Relaxed point defects in Sn2CPO6 (P21/c)

Each is one defect in a periodic cell, named by the atoms that it adds and removes. Nearby atoms may have rearranged, and its site needn't be the most stable one. Unless it was free, the lattice is the bulk crystal's, which may come from another functional.

One interstitial O atom (C16O97P16Sn32, charge +2), loosely relaxed in r2SCAN:
161
Lattice="9.5046 -5.8989 -0.1027 9.5046 5.8989 -0.1027 2.6075 0 22.0721" pbc="T T T"
O 10.857 1.006 0.034
O 16.685 -1.128 0.143
O 11.694 4.396 0.34
C 6.985 -2.332 0.408
O 12.035 -1.377 0.442
O 7.415 -1.153 0.353
C 6.894 3.558 0.37
C 11.675 -2.553 0.513
C 11.14 3.306 0.577
O 6.061 -2.753 1.16
Sn 15.257 0.854 1.208
O 6.048 3.064 1.168
Sn 6.061 0.764 1.35
O 10.851 -3.05 1.374
Sn 1.121 0.551 1.481
O 10.292 3.101 1.51
Sn 10.285 1.029 2.079
O 17.041 0.965 2.306
O 8.045 1.288 2.316
O 2.961 0.838 2.505
O 12.243 1.247 2.466
O 9.853 -0.752 2.68
O 14.415 2.006 3.382
O 9.615 -4.143 3.481
Sn 10.426 -2.322 3.611
O 4.958 1.921 3.579
P 8.051 -4.333 3.711
O 12.304 -2.92 3.809
Sn 15.05 -1.869 3.83
P 3.472 1.558 3.756
P 8.155 1.824 3.815
P 12.94 1.757 3.767
O 9.728 2.01 3.86
O 7.572 -2.901 3.964
Sn 5.691 -1.876 3.96
O 7.532 3.19 3.977
O 12.364 3.116 4.184
Sn 10.547 4.175 4.222
O 17.336 0.608 4.765
O 12.776 0.684 4.83
O 7.69 0.769 4.782
O 3.185 0.683 4.967
O 10.125 -2.122 5.56
O 14.862 -2.285 5.885
O 5.431 -2.356 5.999
O 10.189 3.591 6.176
O 10.571 0.113 6.666
P 9.921 -1.259 6.837
O 15.291 0.057 6.779
O 5.762 0.005 6.882
Sn 12.462 1.023 6.929
Sn 17.158 1.019 6.876
O 1.084 0.085 6.967
Sn 7.632 0.966 6.968
P 14.666 -1.317 7.059
O 8.414 -1.026 7.075
Sn 3.04 0.943 7.099
P 5.162 -1.387 7.156
O 13.151 -1.032 7.296
O 17.923 -0.977 7.313
P 9.94 4.649 7.267
O 3.641 -1.122 7.351
O 10.465 -2.064 8.018
O 15.192 -1.975 8.337
O 5.668 -2.022 8.455
O 10.424 4.094 8.606
Sn 12.154 -2.182 9.265
Sn 7.423 -2.293 9.541
O 11.869 0.079 9.523
Sn 12.255 3.649 9.531
Sn 7.477 3.719 9.503
O 16.76 0.105 9.623
O 7.279 0.035 9.661
O 2.659 0.057 9.855
C 11.032 0.527 10.357
C 15.856 0.538 10.388
C 11.214 -5.418 10.471
O 10.759 -4.248 10.475
C 6.423 0.498 10.467
O 10.738 1.737 10.516
O 15.478 1.735 10.468
O 6.068 1.699 10.562
O 10.627 -1.699 11.091
O 15.549 -1.669 11.237
O 6.102 -1.703 11.344
C 10.319 -0.493 11.264
C 15.162 -0.476 11.318
C 5.75 -0.497 11.43
O 10.974 4.194 11.42
C 10.549 5.376 11.436
O 9.483 -0.06 12.103
O 14.259 -0.054 12.094
O 19.12 -0.101 12.071
O 4.887 -0.056 12.234
Sn 9.356 -3.742 12.374
Sn 14.134 -3.684 12.35
Sn 14.055 2.197 12.448
Sn 9.339 2.198 12.482
O 11.174 -3.926 13.392
O 11.165 1.855 13.43
O 15.915 1.937 13.36
O 6.437 2.016 13.494
O 17.981 1.043 14.394
O 13.222 1.036 14.507
O 8.483 1.074 14.532
O 3.724 1.083 14.554
P 16.469 1.311 14.642
P 11.717 -4.523 14.696
Sn 18.724 -0.974 14.837
P 11.707 1.331 14.762
P 6.967 1.365 14.777
Sn 13.958 -1.002 14.885
Sn 9.188 -0.973 14.99
Sn 4.45 -0.94 14.97
O 15.848 -0.053 14.97
O 20.593 0.026 14.967
O 6.339 -0.002 15.075
O 11.073 0.006 15.21
O 11.537 -3.494 15.821
O 16.273 2.307 15.796
O 11.539 2.415 15.835
O 6.782 2.345 15.942
O 18.383 -0.592 16.917
O 13.832 -0.643 16.985
O 8.778 -0.7 17.074
O 4.298 -0.585 17.074
O 14.102 2.886 17.693
O 9.394 -3.049 17.812
O 14.157 -3.05 17.769
Sn 15.922 1.791 17.781
O 9.393 2.948 17.817
Sn 11.306 -3.948 17.857
Sn 11.3 2.031 17.889
Sn 6.548 1.882 17.981
P 13.572 -1.672 18.085
P 18.269 -1.598 18.059
P 13.551 4.271 18.056
P 8.73 -1.728 18.202
O 12.035 -1.9 18.283
O 12.023 4.069 18.301
O 16.767 -1.919 18.394
O 7.233 -2.103 18.553
O 18.841 -0.978 19.346
O 14.078 -1.108 19.427
O 4.619 -1.103 19.493
O 9.31 -1.121 19.489
Sn 11.269 -0.728 20.23
Sn 15.952 -0.892 20.335
Sn 11.195 5.282 20.332
Sn 6.369 -1.288 20.547
O 15.706 -3.109 20.724
O 11.149 -2.971 20.747
O 11.122 3.012 20.739
O 14.868 2.234 20.831
C 10.233 -3.356 21.52
O 19.286 1.369 21.476
C 10.245 2.569 21.522
C 14.889 -3.561 21.571
O 9.921 1.353 21.621
O 5.063 1.125 21.774
C 14.072 2.095 21.772

One interstitial O atom (C16O97P16Sn32, charge -2), loosely relaxed in r2SCAN:
161
Lattice="9.5046 -5.8989 -0.1027 9.5046 5.8989 -0.1027 2.6075 0 22.0721" pbc="T T T"
O 7.115 -1.267 0.244
O 11.757 -1.283 0.182
O 16.811 -1.183 0.216
C 6.767 -2.465 0.344
C 11.593 -2.529 0.348
O 4.25 2.53 0.352
C 11.544 3.397 0.391
O 2.438 -1.303 0.455
C 7.043 3.496 0.514
O 10.72 -2.991 1.149
Sn 10.596 -5.22 1.197
O 5.918 -2.925 1.161
O 10.654 2.961 1.164
Sn 10.448 0.618 1.308
Sn 15.234 0.699 1.293
Sn 5.456 0.965 1.367
O 6.451 3.038 1.516
O 17.015 0.961 2.342
O 12.235 0.85 2.387
O 2.734 0.812 2.611
O 7.419 0.771 2.58
O 14.273 1.813 3.42
O 9.536 1.753 3.53
O 4.769 1.905 3.499
O 9.523 -4.056 3.6
P 12.769 1.504 3.667
P 8.018 -4.353 3.764
P 8.035 1.396 3.805
P 3.283 1.544 3.831
Sn 10.243 -2.065 3.89
Sn 5.482 -2.03 3.926
Sn 15.151 -2.048 3.874
Sn 10.196 3.776 3.892
O 12.109 -3.022 4.048
O 12.115 2.857 3.978
O 7.346 -3.017 4.116
O 7.409 2.742 4.258
O 12.599 0.516 4.833
O 17.295 0.498 4.767
O 7.956 0.395 4.982
O 3.226 0.573 5.02
O 5.255 -2.363 6.048
O 10.053 -2.36 6.006
O 14.774 -2.4 5.972
O 10.099 3.486 6.028
O 10.487 0.004 6.85
O 15.233 -0.02 6.762
Sn 17.129 0.923 6.816
O 0.99 -0.008 6.884
O 5.743 -0.003 6.893
Sn 12.38 0.953 6.88
Sn 7.644 0.936 6.961
Sn 2.878 0.967 7.034
P 14.609 -1.383 7.094
P 9.886 4.524 7.123
P 5.111 -1.368 7.193
P 9.879 -1.371 7.15
O 17.868 -1.104 7.255
O 8.367 -1.098 7.444
O 13.1 -1.081 7.372
O 3.603 -1.067 7.491
O 10.437 -1.988 8.444
O 15.165 -1.967 8.404
O 5.67 -1.993 8.484
O 10.411 3.968 8.457
Sn 7.506 -2.23 9.443
Sn 12.254 -2.172 9.448
Sn 7.507 3.666 9.446
Sn 12.236 3.713 9.432
O 16.834 0.044 9.635
O 12.017 0.098 9.7
O 7.312 0.038 9.754
O 2.552 0.087 9.834
C 15.923 0.479 10.396
C 11.144 -5.37 10.487
C 6.422 0.478 10.535
C 11.113 0.536 10.467
O 10.727 1.726 10.535
O 15.532 1.669 10.459
O 10.766 -4.177 10.556
O 6.052 1.674 10.617
O 10.821 -1.661 11.347
O 15.624 -1.716 11.281
C 15.232 -0.526 11.334
O 10.815 4.227 11.338
O 6.101 -1.725 11.384
C 10.429 -0.471 11.411
C 10.437 5.42 11.411
C 5.733 -0.529 11.473
O 14.313 -0.089 12.085
O 19.032 -0.043 12.069
O 9.522 -0.036 12.175
O 4.845 -0.089 12.257
Sn 14.13 -3.714 12.431
Sn 14.115 2.18 12.375
Sn 9.35 -3.672 12.495
Sn 9.321 2.234 12.489
O 11.196 -3.954 13.431
O 15.941 1.937 13.356
O 11.174 2.001 13.421
O 6.441 1.985 13.53
O 13.251 1.076 14.39
O 17.992 1.084 14.43
O 8.509 1.11 14.544
O 3.751 1.074 14.59
P 11.743 -4.526 14.749
P 16.468 1.346 14.676
P 11.745 1.369 14.701
P 6.991 1.382 14.839
Sn 13.96 -0.965 14.876
Sn 18.729 -0.943 14.876
Sn 9.222 -0.928 14.967
O 11.126 -0.002 14.992
O 15.868 -0.035 14.971
O 20.619 0.019 14.999
Sn 4.51 -0.954 15.081
O 6.401 -0.013 15.109
O 16.252 2.349 15.799
O 11.568 -3.486 15.851
O 11.597 2.355 15.854
O 6.8 2.349 15.987
O 18.472 -0.547 16.912
O 13.592 -0.428 16.852
O 9.081 -0.516 17.01
O 4.305 -0.502 17.133
O 14.17 -2.746 17.648
O 9.496 -2.89 17.83
O 9.492 2.993 17.792
O 14.22 3.02 17.828
Sn 16.111 2.056 17.947
Sn 11.396 -3.788 17.967
P 18.323 -1.577 18.044
P 13.528 -1.405 18.042
Sn 11.366 2.042 17.961
P 8.829 -1.536 18.134
Sn 6.416 2.065 18.16
P 13.587 4.376 18.16
O 16.822 -1.881 18.293
O 7.324 -1.828 18.278
O 12.067 4.082 18.332
O 12.041 -1.756 18.364
O 14.129 -0.701 19.248
O 18.868 -0.953 19.332
O 9.326 -0.916 19.444
O 4.565 -0.913 19.58
O 15.298 -2.987 20.364
Sn 11.162 5.227 20.449
Sn 15.859 -0.931 20.454
Sn 11.1 -0.695 20.511
O 10.92 -3.003 20.67
Sn 6.312 -0.512 20.724
O 10.989 2.939 20.688
O 15.667 2.881 20.693
O 19.185 1.239 21.425
C 10.045 -3.459 21.456
C 14.811 2.417 21.482
C 10.143 2.5 21.524
O 14.427 1.219 21.569
O 9.701 1.33 21.573
C 15.174 -3.475 21.662
O 5.092 1.135 21.742

One interstitial O atom (C16O97P16Sn32, charge +1, atomic moments summing to 0.8 μB), loosely relaxed in r2SCAN:
161
Lattice="9.5046 -5.8989 -0.1027 9.5046 5.8989 -0.1027 2.6075 0 22.0721" pbc="T T T"
O 16.649 -1.187 0.164
O 7.279 -1.167 0.316
C 6.915 -2.365 0.4
O 2.405 -1.336 0.394
C 11.496 3.372 0.391
C 6.779 3.513 0.35
O 11.675 -1.271 0.465
C 11.415 -2.49 0.56
O 5.89 3.06 1.123
O 6.026 -2.812 1.178
Sn 15.245 0.805 1.225
O 10.612 2.984 1.198
Sn 5.79 0.753 1.337
O 10.649 -3.046 1.41
Sn 1.074 0.452 1.44
Sn 10.462 0.682 1.75
O 17.037 0.905 2.313
O 7.617 1.102 2.322
O 12.349 1.024 2.431
O 2.87 0.837 2.478
O 9.898 -0.737 3.066
O 14.424 1.947 3.395
O 4.871 1.894 3.528
O 9.623 1.919 3.461
O 9.596 -4.304 3.608
P 8.022 -4.435 3.744
P 3.389 1.519 3.746
P 12.937 1.631 3.727
P 8.077 1.672 3.673
Sn 10.284 -2.43 3.814
Sn 15.083 -1.935 3.828
O 12.195 -2.997 3.873
Sn 5.691 -1.94 3.946
O 7.608 -2.969 3.985
O 7.503 3.061 3.97
Sn 10.405 3.939 3.965
O 12.276 2.967 4.08
O 17.196 0.517 4.78
O 12.818 0.604 4.846
O 7.801 0.681 4.794
O 3.174 0.59 4.931
O 10.074 -2.337 5.795
O 14.869 -2.33 5.896
O 5.412 -2.373 5.997
O 10.081 3.502 5.99
O 10.569 0.002 6.657
O 5.767 0.001 6.837
O 15.26 0.004 6.845
O 1.041 -0.029 6.878
Sn 12.454 0.944 6.909
Sn 17.147 0.927 6.894
Sn 7.648 0.974 6.895
P 9.897 -1.332 6.965
Sn 2.951 0.9 7.03
P 5.171 -1.381 7.142
P 14.652 -1.387 7.081
P 9.9 4.52 7.125
O 8.394 -1.052 7.2
O 13.133 -1.115 7.315
O 17.894 -1.085 7.262
O 3.649 -1.129 7.366
O 10.432 -2.026 8.22
O 15.179 -2.056 8.356
O 5.696 -1.996 8.445
O 10.435 3.909 8.424
Sn 12.191 -2.223 9.347
Sn 12.236 3.647 9.445
Sn 7.477 -2.238 9.491
Sn 7.476 3.658 9.503
O 11.951 0.045 9.613
O 16.772 0.059 9.602
O 7.311 0.059 9.702
O 2.539 0.04 9.776
C 11.144 -5.418 10.444
C 11.095 0.497 10.425
C 15.892 0.513 10.386
O 10.746 -4.23 10.506
C 6.438 0.504 10.498
O 10.766 1.703 10.541
O 15.534 1.713 10.47
O 6.077 1.703 10.601
O 10.735 -1.712 11.239
O 6.11 -1.704 11.34
O 15.572 -1.685 11.255
C 15.203 -0.487 11.333
O 10.858 4.181 11.327
C 5.754 -0.502 11.44
C 10.401 -0.507 11.363
C 10.474 5.375 11.4
O 19.086 -0.091 12.077
O 14.317 -0.045 12.117
O 4.882 -0.067 12.24
O 9.549 -0.059 12.18
Sn 9.354 -3.717 12.432
Sn 14.129 -3.695 12.405
Sn 14.105 2.221 12.417
Sn 9.359 2.217 12.466
O 11.178 -3.929 13.427
O 11.182 1.97 13.444
O 15.933 1.99 13.394
O 6.434 2.02 13.535
O 17.99 1.083 14.425
O 13.239 1.1 14.492
O 3.733 1.082 14.571
O 8.493 1.109 14.569
P 11.727 -4.521 14.731
P 16.479 1.367 14.684
P 6.979 1.392 14.824
P 11.725 1.384 14.753
Sn 13.959 -0.939 14.893
Sn 18.715 -0.942 14.882
Sn 4.477 -0.94 15.016
Sn 9.21 -0.93 14.989
O 15.852 0.004 15.005
O 20.601 0.03 15
O 6.356 0.026 15.136
O 11.103 0.03 15.116
O 16.296 2.368 15.83
O 11.563 -3.488 15.853
O 11.542 2.416 15.871
O 6.794 2.388 15.974
O 18.402 -0.535 16.947
O 13.764 -0.552 16.97
O 4.264 -0.565 17.096
O 8.932 -0.58 17.073
O 9.418 -2.962 17.821
O 14.16 -2.925 17.806
O 14.157 2.938 17.768
Sn 11.328 -3.877 17.913
Sn 16.026 1.944 17.873
Sn 11.282 2.043 17.934
O 9.395 3.011 17.865
Sn 6.547 2.016 18.036
P 13.542 -1.554 18.102
P 18.27 -1.53 18.1
P 13.559 4.31 18.109
P 8.796 -1.612 18.192
O 12.02 -1.82 18.332
O 16.766 -1.836 18.417
O 12.038 4.059 18.356
O 7.285 -1.921 18.491
O 14.052 -0.932 19.413
O 18.843 -0.896 19.375
O 4.609 -1.016 19.526
O 9.358 -1.031 19.497
Sn 11.226 -0.663 20.385
Sn 15.844 -0.722 20.44
Sn 11.187 5.211 20.423
Sn 6.456 -0.889 20.48
O 15.639 2.774 20.716
O 10.972 2.95 20.703
O 11.119 -2.945 20.769
O 15.535 -2.943 20.794
C 10.213 -3.372 21.535
O 9.704 1.315 21.543
O 19.322 1.335 21.503
C 14.748 2.347 21.511
C 10.081 2.513 21.479
C 14.708 -3.434 21.605
O 14.358 1.162 21.601
O 4.904 1.244 21.756

One interstitial O atom (C16O97P16Sn32, charge -1, atomic moments summing to 0.8 μB), loosely relaxed in r2SCAN:
161
Lattice="9.5046 -5.8989 -0.1027 9.5046 5.8989 -0.1027 2.6075 0 22.0721" pbc="T T T"
O 11.866 -1.321 0.239
O 6.998 -1.175 0.234
O 16.874 -1.095 0.237
C 11.662 -2.561 0.389
C 6.701 -2.384 0.352
O 2.398 -1.339 0.435
O 4.316 2.412 0.366
C 11.52 3.356 0.378
C 7.076 3.607 0.55
O 10.631 2.909 1.145
Sn 10.577 -5.259 1.199
O 10.766 -3.019 1.16
O 5.846 -2.867 1.153
Sn 10.498 0.552 1.293
Sn 15.222 0.763 1.284
Sn 5.598 1.148 1.43
O 6.442 3.179 1.554
O 17.011 1.015 2.312
O 12.258 0.846 2.385
O 7.383 0.841 2.533
O 2.764 0.755 2.563
O 14.284 1.833 3.413
O 4.803 1.892 3.394
O 9.492 1.754 3.516
O 9.529 -4.061 3.6
P 8.015 -4.332 3.747
P 12.783 1.503 3.668
P 7.998 1.443 3.805
P 3.314 1.5 3.775
Sn 10.276 -2.08 3.897
Sn 5.496 -2.021 3.943
Sn 15.115 -1.979 3.938
Sn 10.205 3.77 3.884
O 12.154 -3.061 3.988
O 12.111 2.846 3.977
O 7.371 -2.982 4.105
O 7.377 2.787 4.238
O 17.265 0.512 4.738
O 12.63 0.508 4.828
O 7.869 0.411 4.935
O 3.308 0.551 4.976
O 5.263 -2.369 6.036
O 10.078 -2.399 6.003
O 14.76 -2.43 5.989
O 10.074 3.448 5.998
O 15.238 -0.049 6.747
O 1 -0.045 6.809
O 10.486 -0.021 6.818
Sn 17.129 0.907 6.802
O 5.746 -0.016 6.902
Sn 12.373 0.937 6.883
Sn 2.877 0.94 7.003
Sn 7.651 0.903 6.964
P 9.882 -1.396 7.136
P 14.602 -1.398 7.107
P 9.879 4.503 7.085
P 5.112 -1.382 7.19
O 17.866 -1.113 7.224
O 8.365 -1.13 7.405
O 13.097 -1.092 7.375
O 3.602 -1.085 7.472
O 10.429 -1.997 8.439
O 15.163 -1.985 8.41
O 10.412 3.955 8.418
O 5.664 -2.023 8.474
Sn 12.221 3.71 9.421
Sn 7.495 -2.248 9.451
Sn 12.231 -2.186 9.461
Sn 7.502 3.661 9.456
O 16.822 0.041 9.626
O 7.297 0.032 9.732
O 12.005 0.091 9.692
O 2.524 0.088 9.806
C 15.922 0.479 10.397
C 11.131 -5.368 10.474
C 6.417 0.478 10.521
C 11.108 0.535 10.463
O 10.727 1.727 10.533
O 15.539 1.672 10.47
O 10.761 -4.172 10.555
O 6.053 1.676 10.608
O 10.812 -1.662 11.345
O 15.62 -1.717 11.277
C 15.234 -0.526 11.339
O 10.805 4.227 11.324
O 6.099 -1.724 11.376
C 10.426 -0.47 11.41
C 10.434 5.423 11.406
C 5.733 -0.527 11.466
O 14.324 -0.088 12.098
O 19.041 -0.04 12.078
O 9.526 -0.033 12.18
O 4.852 -0.086 12.256
Sn 14.129 -3.714 12.42
Sn 14.118 2.185 12.38
Sn 9.348 -3.67 12.499
Sn 9.328 2.241 12.483
O 15.938 1.946 13.368
O 11.174 2.006 13.43
O 11.188 -3.938 13.454
O 6.432 2 13.531
O 13.245 1.082 14.412
O 17.989 1.088 14.441
O 8.5 1.118 14.539
O 3.746 1.081 14.599
P 11.739 1.375 14.712
P 16.465 1.353 14.686
P 11.741 -4.519 14.763
P 6.984 1.388 14.832
Sn 13.957 -0.954 14.89
Sn 18.729 -0.936 14.877
Sn 9.212 -0.918 14.951
O 11.114 0.01 15.018
O 15.859 -0.023 14.991
O 20.613 0.03 15.024
Sn 4.501 -0.946 15.073
O 6.388 -0.001 15.112
O 16.257 2.361 15.808
O 11.574 -3.48 15.872
O 11.592 2.371 15.861
O 6.795 2.361 15.981
O 18.465 -0.56 16.922
O 13.606 -0.457 16.892
O 9.038 -0.515 17
O 4.296 -0.519 17.138
O 14.153 -2.788 17.691
O 9.481 -2.881 17.833
O 9.481 2.973 17.803
O 14.203 2.999 17.836
Sn 11.361 2.03 17.946
Sn 16.104 2.047 17.934
Sn 11.37 -3.794 17.962
P 18.318 -1.592 18.048
P 8.808 -1.527 18.13
P 13.535 -1.435 18.074
Sn 6.431 2.028 18.117
P 13.59 4.362 18.163
O 16.817 -1.9 18.311
O 7.307 -1.831 18.309
O 12.037 -1.761 18.407
O 12.064 4.079 18.364
O 18.87 -0.972 19.34
O 14.132 -0.749 19.296
O 9.32 -0.897 19.433
O 4.576 -0.928 19.584
O 15.363 -3.018 20.414
Sn 15.908 -0.932 20.43
Sn 11.199 5.248 20.379
Sn 11.115 -0.685 20.454
O 10.932 -2.925 20.728
Sn 6.316 -0.586 20.721
O 10.976 2.941 20.728
O 15.662 2.853 20.69
C 10.034 -3.376 21.495
O 19.19 1.32 21.458
C 14.812 2.381 21.481
O 14.456 1.174 21.576
C 10.143 2.568 21.594
C 15.192 -3.541 21.669
O 5.09 1.106 21.739
O 9.665 1.406 21.704

Sn in place of one C atom (C15O96P16Sn33, charge +2), loosely relaxed in r2SCAN:
160
Lattice="9.5046 -5.8989 -0.1027 9.5046 5.8989 -0.1027 2.6075 0 22.0721" pbc="T T T"
O 16.663 -1.21 0.205
O 2.494 -1.217 0.334
O 7.238 -1.181 0.307
C 11.634 3.49 0.302
C 6.929 -2.391 0.442
O 11.966 -0.912 0.437
C 6.806 3.487 0.391
O 10.784 3.003 1.107
Sn 11.849 -2.75 1.162
Sn 10.679 0.679 1.19
O 5.932 3.018 1.174
O 10.002 -3.366 1.263
O 6.096 -2.849 1.274
Sn 5.816 0.691 1.302
Sn 15.278 0.784 1.267
Sn 10.058 -5.38 1.738
O 2.706 0.936 2.4
O 7.545 0.934 2.415
O 17.041 0.864 2.427
O 12.334 1.001 2.392
O 12.104 -2.73 3.287
O 14.376 1.89 3.447
O 9.601 1.823 3.474
O 4.755 1.919 3.501
P 3.237 1.716 3.63
P 8.096 1.504 3.723
P 12.865 1.585 3.702
O 9.519 -4.312 3.778
P 7.971 -4.477 3.896
Sn 9.739 -2.048 3.892
Sn 15.151 -1.982 3.872
Sn 5.55 -1.996 4
O 12.237 2.952 4.048
Sn 10.314 3.775 3.951
O 7.502 -3.013 4.125
O 7.449 2.837 4.131
O 7.949 0.445 4.826
O 12.686 0.573 4.828
O 17.075 0.464 4.893
O 2.82 1.056 4.912
O 10.024 -2.385 5.931
O 14.798 -2.335 5.913
O 5.31 -2.404 6.044
O 10.036 3.478 6.006
O 5.75 -0.003 6.728
O 10.496 -0.035 6.784
O 0.954 -0.035 6.881
O 15.187 -0.022 6.93
Sn 7.646 0.913 6.898
Sn 12.397 0.904 6.918
Sn 17.08 0.88 7.01
P 9.863 -1.393 7.101
P 14.586 -1.421 7.123
P 5.096 -1.334 7.129
Sn 2.791 0.987 7.063
P 9.849 4.501 7.139
O 17.839 -1.131 7.295
O 3.582 -1.035 7.31
O 13.067 -1.16 7.359
O 8.35 -1.109 7.358
O 15.123 -2.122 8.376
O 10.405 -2.049 8.371
O 10.405 3.904 8.433
O 5.614 -1.885 8.464
Sn 12.191 -2.23 9.444
Sn 7.429 -2.205 9.451
Sn 7.414 3.6 9.532
Sn 12.2 3.658 9.457
O 16.719 0.008 9.603
O 7.279 0.074 9.724
O 11.988 0.051 9.666
O 2.508 0.057 9.761
C 15.856 0.475 10.402
C 11.14 -5.397 10.456
O 10.766 -4.201 10.543
C 6.393 0.508 10.511
C 11.122 0.51 10.461
O 15.497 1.674 10.48
O 6.024 1.706 10.607
O 10.788 1.717 10.563
O 10.757 -1.692 11.297
O 15.555 -1.719 11.283
O 10.849 4.199 11.325
O 6.061 -1.701 11.351
C 5.702 -0.501 11.448
C 10.418 -0.487 11.399
C 15.189 -0.519 11.369
C 10.472 5.396 11.411
O 19.098 -0.071 12.102
O 4.823 -0.061 12.24
O 14.32 -0.076 12.168
O 9.551 -0.035 12.198
Sn 14.119 -3.691 12.441
Sn 14.124 2.202 12.432
Sn 9.371 -3.693 12.474
Sn 9.384 2.23 12.503
O 15.957 1.967 13.396
O 11.202 -3.902 13.46
O 6.447 1.982 13.51
O 11.215 1.974 13.465
O 18.029 1.087 14.417
O 8.517 1.108 14.54
O 13.271 1.097 14.521
O 3.769 1.097 14.576
P 11.759 -4.523 14.747
P 16.518 1.376 14.693
P 7.002 1.391 14.813
P 11.753 1.365 14.766
Sn 18.764 -0.934 14.885
Sn 4.508 -0.936 15.025
Sn 9.237 -0.931 14.958
Sn 14.009 -0.927 14.991
O 20.653 0.007 14.965
O 11.137 -0.002 15.087
O 15.9 0.022 15.061
O 6.388 0.029 15.162
O 16.359 2.401 15.822
O 11.591 -3.524 15.897
O 6.832 2.414 15.939
O 11.549 2.371 15.906
O 18.58 -0.509 16.947
O 9.02 -0.556 17.028
O 4.245 -0.582 17.1
O 13.807 -0.532 17.081
O 9.468 -2.932 17.832
O 14.219 -2.926 17.836
O 14.201 2.926 17.751
Sn 16.112 2.004 17.878
O 9.454 3.003 17.869
Sn 11.345 -3.892 17.957
Sn 11.304 2.014 17.965
Sn 6.644 2.092 18.028
P 18.343 -1.517 18.079
P 13.595 4.287 18.115
P 8.844 -1.569 18.16
P 13.607 -1.568 18.188
O 16.829 -1.785 18.277
O 7.332 -1.856 18.423
O 12.08 -1.841 18.419
O 12.08 4.014 18.412
O 18.884 -0.919 19.386
O 4.653 -1.044 19.524
O 9.395 -0.956 19.456
O 14.109 -1.005 19.526
Sn 11.237 -0.724 20.389
Sn 11.224 5.182 20.428
Sn 6.463 -0.686 20.465
Sn 15.81 -0.63 20.647
O 11.003 -2.953 20.692
O 16.032 -2.982 20.656
O 11 2.93 20.738
O 15.846 2.909 20.672
O 5.171 1.181 21.235
C 15.235 -3.639 21.378
O 14.433 1.335 21.378
C 14.897 2.514 21.385
C 10.114 2.494 21.52
C 10.208 -3.391 21.562
O 9.754 1.29 21.595
O 19.387 1.299 21.604
